Relaxed structures from a DFT study of C on Zr's site in HfZrO4 (P-1)

They can include metastable forms and reference structures, such as a clean host or a free molecule. Learned potentials proposed many of the starting structures, and made any amorphous part.

A periodic cell (CHf12O48Zr11, charge -1, net moment 1 μB), relaxed in DD-RSH-CAM:
72
Lattice="-6.0065 5.1987 -5.2178 -6.0416 -5.2094 -5.2139 -3.3502 0.0228 10.493" pbc="T T T"
O -8.477 -0.528 -6.963
C -9.302 0.57 -6.966
Hf -7.39 -2.403 -6.272
Hf -7.296 2.855 -6.323
O -8.975 1.545 -6.086
O -6.303 -3.906 -5.189
O -11.049 -1.42 -5.153
O -6.229 1.264 -5.083
O -11.487 1.382 -4.922
O -8.156 3.439 -4.518
O -8.121 -1.733 -4.43
Hf -9.882 -2.79 -4.119
Hf -4.774 -2.831 -4.082
Hf -9.865 2.34 -4.111
Zr -12.022 -0.228 -3.702
Zr -6.928 -0.233 -3.667
O -8.613 0.887 -3.368
O -5.526 3.722 -2.81
O -6.028 -3.761 -2.674
O -10.472 -1.346 -2.654
O -5.314 -1.33 -2.713
O -5.799 1.277 -2.45
O -10.895 1.317 -2.389
O -12.83 -0.944 -1.823
O -7.657 -0.95 -1.831
O -2.535 -0.908 -1.837
O -7.733 4.279 -1.846
Zr -14.496 0.239 -1.488
Zr -9.311 0.209 -1.481
Zr -4.253 0.2 -1.495
Hf -6.438 -2.501 -1.087
Hf -6.432 2.875 -1.083
O -3.076 1.786 -0.833
O -8.199 -3.542 -0.734
O -8.135 1.686 -0.722
O -10.049 -1.267 -0.076
O -4.906 -1.32 -0.13
O -5.348 1.197 0.143
O -10.464 1.272 0.199
O -7.301 -1.653 0.769
O -7.337 3.624 0.752
O -12.383 -1.634 0.876
Hf -8.94 -2.829 1.118
Hf -8.893 2.411 1.116
Zr -6.054 -0.259 1.513
Zr -11.102 -0.202 1.524
Zr -0.92 -0.223 1.552
O -2.686 0.84 1.807
O -7.715 -4.222 1.941
O -7.703 0.929 1.896
O -12.725 1.043 2.229
O -4.524 -1.381 2.489
O -9.679 -1.333 2.542
O -9.589 3.901 2.512
O -10.067 -3.835 2.768
O -9.978 1.389 2.788
O -4.956 1.355 2.777
O -6.84 -0.97 3.42
Zr -3.375 0.22 3.699
Zr -8.456 0.255 3.767
Hf -5.613 -2.407 4.199
Hf -5.575 2.836 4.17
O -7.261 1.71 4.509
O -7.219 -3.643 4.678
O -4.081 -1.274 5.105
O -9.136 3.968 5.119
O -9.147 -1.277 5.174
O -4.477 1.285 5.384
O -6.376 -1.699 6.059
Hf -8.057 2.399 6.397
Zr -5.177 -0.208 6.771
O -6.838 0.927 7.11

A periodic cell (CHf12O48Zr11, charge -2), relaxed in DD-RSH-CAM:
72
Lattice="-6.0065 5.1987 -5.2178 -6.0416 -5.2094 -5.2139 -3.3502 0.0228 10.493" pbc="T T T"
O -8.348 -0.491 -6.827
C -9.376 0.305 -6.425
Hf -7.352 -2.401 -6.269
Hf -7.272 2.853 -6.301
O -8.904 1.456 -5.999
O -6.294 -3.93 -5.193
O -11.076 -1.464 -5.109
O -6.223 1.269 -5.079
O -11.496 1.397 -4.898
O -8.149 3.438 -4.506
O -8.111 -1.754 -4.402
Hf -9.871 -2.799 -4.108
Hf -9.865 2.349 -4.082
Zr -12.031 -0.224 -3.7
Zr -6.91 -0.248 -3.655
O -8.606 0.881 -3.357
O -5.537 3.686 -2.808
O -6.059 -3.758 -2.672
O -5.3 -1.347 -2.709
O -10.461 -1.339 -2.644
O -10.893 1.325 -2.399
O -5.791 1.255 -2.443
O -12.801 -0.884 -1.782
O -7.641 -0.936 -1.807
O -2.54 -0.949 -1.841
O -7.714 4.297 -1.82
Zr -9.323 0.203 -1.472
Zr -4.242 0.186 -1.492
Zr -14.5 0.26 -1.516
Hf -6.428 -2.506 -1.095
Hf -6.434 2.857 -1.075
O -8.219 -3.497 -0.76
O -3.071 1.793 -0.841
O -8.136 1.691 -0.735
O -4.889 -1.33 -0.125
O -10.064 -1.245 -0.067
O -5.341 1.182 0.139
O -10.467 1.296 0.16
O -7.289 -1.663 0.795
O -7.337 3.603 0.773
O -12.35 -1.719 0.914
Hf -8.965 -2.792 1.125
Hf -8.909 2.414 1.103
Zr -6.062 -0.243 1.514
Zr -0.887 -0.211 1.568
Zr -11.219 -0.112 1.553
O -12.806 0.972 1.679
O -2.688 0.813 1.796
O -7.776 -4.282 1.851
O -7.723 0.924 1.866
O -4.518 -1.375 2.494
O -9.588 3.907 2.514
O -9.653 -1.338 2.566
O -10.092 -3.834 2.759
O -9.992 1.419 2.766
O -4.948 1.37 2.772
O -6.797 -0.871 3.425
Zr -8.483 0.245 3.748
Zr -3.361 0.24 3.702
Hf -5.613 -2.374 4.168
Hf -5.574 2.843 4.187
O -7.339 -3.428 4.415
O -7.284 1.738 4.48
O -4.055 -1.248 5.107
O -9.122 3.97 5.119
O -9.157 -1.241 5.171
O -4.484 1.294 5.375
O -6.358 -1.669 6.022
Hf -8.085 -2.836 6.377
Hf -8.04 2.386 6.395
Zr -5.164 -0.21 6.764
O -6.843 0.895 7.107

A periodic cell (CHf12O48Zr11, charge +1, net moment 1 μB), relaxed in DD-RSH-CAM:
72
Lattice="-6.0065 5.1987 -5.2178 -6.0416 -5.2094 -5.2139 -3.3502 0.0228 10.493" pbc="T T T"
C -9.068 0.682 -7.071
O -8.609 -0.495 -6.95
Hf -7.373 -2.476 -6.251
O -9.033 1.544 -6.148
O -6.324 -3.908 -5.186
O -11.105 -1.368 -5.225
O -6.247 1.265 -5.094
O -11.447 1.389 -4.918
O -8.155 3.433 -4.518
O -8.158 -1.726 -4.449
Hf -9.853 -2.858 -4.081
Hf -4.808 -2.772 -4.099
Hf -9.881 2.4 -4.051
Zr -6.956 -0.238 -3.67
Zr -12.039 -0.127 -3.636
O -8.633 0.898 -3.375
O -5.515 3.712 -2.798
O -5.996 -3.776 -2.665
O -10.493 -1.35 -2.696
O -5.325 -1.322 -2.696
O -5.82 1.253 -2.465
O -10.914 1.326 -2.37
O -7.755 4.249 -1.854
O -7.678 -0.961 -1.837
O -12.813 -0.902 -1.787
O -2.517 -0.901 -1.821
Zr -14.489 0.238 -1.462
Zr -9.324 0.188 -1.5
Zr -4.256 0.186 -1.491
Hf -6.503 2.799 -1.174
Hf -6.44 -2.497 -1.079
O -3.1 1.802 -0.833
O -8.185 -3.568 -0.718
O -8.166 1.692 -0.741
O -10.048 -1.288 -0.092
O -4.909 -1.31 -0.107
O -5.348 1.219 0.146
O -10.45 1.256 0.2
O -7.307 -1.659 0.773
O -7.138 3.521 0.779
O -12.38 -1.644 0.879
Hf -8.944 -2.838 1.111
Hf -8.882 2.402 1.127
Zr -6.073 -0.253 1.52
Zr -11.067 -0.246 1.452
Zr -0.903 -0.222 1.575
O -2.669 0.846 1.822
O -7.717 -4.226 1.948
O -7.734 0.908 1.894
O -12.735 1.038 2.229
O -4.532 -1.366 2.521
O -9.545 3.888 2.526
O -9.736 -1.345 2.56
O -10.063 -3.858 2.769
O -4.949 1.342 2.779
O -10.021 1.38 2.787
O -6.852 -0.966 3.433
Zr -3.387 0.214 3.722
Zr -8.47 0.25 3.769
Hf -5.626 -2.397 4.229
Hf -5.59 2.82 4.151
Hf -10.603 2.912 4.188
O -7.284 1.722 4.494
O -7.234 -3.626 4.695
O -4.05 -1.283 5.139
O -9.129 3.986 5.144
O -9.162 -1.282 5.184
O -4.483 1.279 5.381
O -6.371 -1.703 6.082
Hf -8.048 2.382 6.395
Zr -5.166 -0.206 6.791
O -6.84 0.916 7.116
